Relaxed structures: P42/mnm MgF2(101) on Pnma AlO2H(100)

1 cell of MgF2(101) on 2 of AlO2H(100), with [010] along [001]; the film is strained by +3.1% and −5.0% in the plane and +1.1% along its normal. The learned potential PET-MAD placed the film on the substrate, for up to three pairs of terminations. DFT then relaxed up to 6 Å on each side of the interface, with the rest of the substrate held and the rest of the film rigid, and the same atoms of each slab alone.

The interface (16 Al, 32 F, 16 H, 16 Mg and 32 O atoms), relaxed in r2SCAN+rVV10:
112
Lattice="0 4.3595 0 -5.6681 0 0 0 0 51.84" pbc="T T F"
H -4.958 1.529 6.717
H -2.124 1.529 6.717
O -4.958 0.562 6.751
O -2.124 0.562 6.751
Al -3.542 4.172 7.756
Al -0.708 4.172 7.756
O -4.959 3.039 8.165
O -2.125 3.039 8.165
O -3.542 0.897 9.197
O -0.708 0.897 9.197
Al -4.959 1.977 9.667
Al -2.125 1.977 9.667
H -3.544 3.987 10.201
H -0.71 3.987 10.201
O -3.542 3.042 10.522
O -0.708 3.042 10.522
O -4.96 1.313 11.54
O -2.126 1.313 11.54
H -4.96 0.367 11.882
H -2.126 0.367 11.882
Al -3.542 2.384 12.377
Al -0.709 2.384 12.377
O -4.96 3.457 12.891
O -2.126 3.457 12.891
O -3.542 1.278 13.868
O -0.709 1.278 13.868
Al -4.96 0.204 14.382
Al -2.126 0.204 14.382
H -3.542 2.547 14.877
H -0.709 2.547 14.877
O -3.542 3.492 15.218
O -0.709 3.492 15.218
O -4.96 0.867 16.229
O -2.126 0.867 16.229
H -4.96 1.812 16.57
H -2.126 1.812 16.57
Al -3.542 4.155 17.066
Al -0.709 4.155 17.066
O -4.96 3.082 17.579
O -2.126 3.082 17.579
O -3.542 0.902 18.557
O -0.709 0.902 18.557
Al -4.96 1.976 19.07
Al -2.126 1.976 19.07
H -3.542 3.992 19.566
H -0.709 3.992 19.566
O -3.542 3.047 19.907
O -0.709 3.047 19.907
O -4.958 1.316 20.922
O -2.126 1.316 20.922
H -4.958 0.376 21.264
H -2.126 0.376 21.264
Al -0.708 2.385 21.749
Al -3.542 2.386 21.784
O -4.963 3.456 22.284
O -2.12 3.456 22.284
O -0.708 1.275 23.243
O -3.543 1.281 23.259
Al -4.965 0.208 23.776
Al -2.118 0.211 23.775
H -0.709 2.629 24.092
H -3.534 2.641 24.394
O -0.706 3.488 24.614
O -3.535 3.595 24.65
F -4.983 1.125 25.547
F -2.124 1.171 25.544
Mg -0.713 2.34 26.355
Mg -3.548 0.086 26.477
F -4.854 3.245 27.257
F -2.025 3.465 27.273
F -0.599 1.332 28.118
F -3.429 1.056 28.172
Mg -1.878 0.103 28.983
Mg -4.736 2.282 28.983
F -3.171 3.22 29.798
F -0.331 3.535 29.8
F -1.8 1.031 30.736
F -4.642 1.369 30.742
Mg -0.239 0.109 31.554
Mg -3.072 2.288 31.555
F -1.467 3.178 32.342
F -4.298 3.577 32.343
F -0.127 1.001 33.319
F -2.957 1.397 33.322
Mg -4.188 0.109 34.107
Mg -1.353 2.288 34.108
F -5.415 3.178 34.895
F -2.578 3.577 34.896
F -4.075 1.001 35.872
F -1.238 1.397 35.875
Mg -2.468 0.109 36.66
Mg -5.301 2.288 36.661
F -3.696 3.178 37.448
F -0.859 3.577 37.449
F -2.356 1.001 38.425
F -5.186 1.397 38.428
Mg -0.748 0.109 39.213
Mg -3.582 2.288 39.215
F -1.976 3.178 40.001
F -4.807 3.577 40.002
F -0.665 1.008 40.982
F -3.495 1.387 40.982
Mg -4.748 0.131 41.777
Mg -1.913 2.267 41.777
F -0.332 3.196 42.528
F -3.165 3.561 42.526
F -4.665 1.002 43.6
F -1.831 1.397 43.601
Mg -0.206 2.424 44.319
Mg -3.039 4.331 44.317
F -4.333 3.185 45.137
F -1.498 3.573 45.14

The strained slab of P42/mnm MgF2(101) alone (32 F and 16 Mg atoms), relaxed in r2SCAN+rVV10:
48
Lattice="0 4.3595 0 -5.6681 0 0 0 0 33.6" pbc="T T F"
F -5.144 1.006 7.047
F -2.312 1.401 7.047
Mg -3.6 0.248 7.856
Mg -0.766 2.158 7.856
F -4.801 3.182 8.578
F -1.969 3.581 8.579
F -3.467 1.021 9.646
F -0.634 1.385 9.646
Mg -1.886 0.09 10.398
Mg -4.72 2.315 10.399
F -3.142 3.197 11.204
F -0.308 3.567 11.204
F -1.818 1.009 12.172
F -4.652 1.395 12.172
Mg -0.235 0.112 12.974
Mg -3.069 2.292 12.975
F -1.463 3.182 13.761
F -4.294 3.58 13.763
F -0.123 1.004 14.738
F -2.953 1.401 14.741
Mg -4.184 0.112 15.527
Mg -1.349 2.292 15.528
F -5.411 3.182 16.314
F -2.574 3.58 16.316
F -4.072 1.004 17.292
F -1.234 1.401 17.294
Mg -2.464 0.112 18.08
Mg -5.298 2.292 18.081
F -3.692 3.182 18.867
F -0.855 3.58 18.869
F -2.352 1.004 19.845
F -5.182 1.401 19.847
Mg -0.745 0.112 20.633
Mg -3.578 2.292 20.634
F -1.972 3.182 21.42
F -4.803 3.58 21.422
F -0.661 1.012 22.401
F -3.491 1.391 22.402
Mg -4.744 0.135 23.197
Mg -1.91 2.27 23.197
F -0.328 3.199 23.947
F -3.161 3.565 23.946
F -4.661 1.006 25.02
F -1.827 1.401 25.021
Mg -0.203 2.427 25.739
Mg -3.035 4.335 25.736
F -4.33 3.188 26.556
F -1.495 3.577 26.56
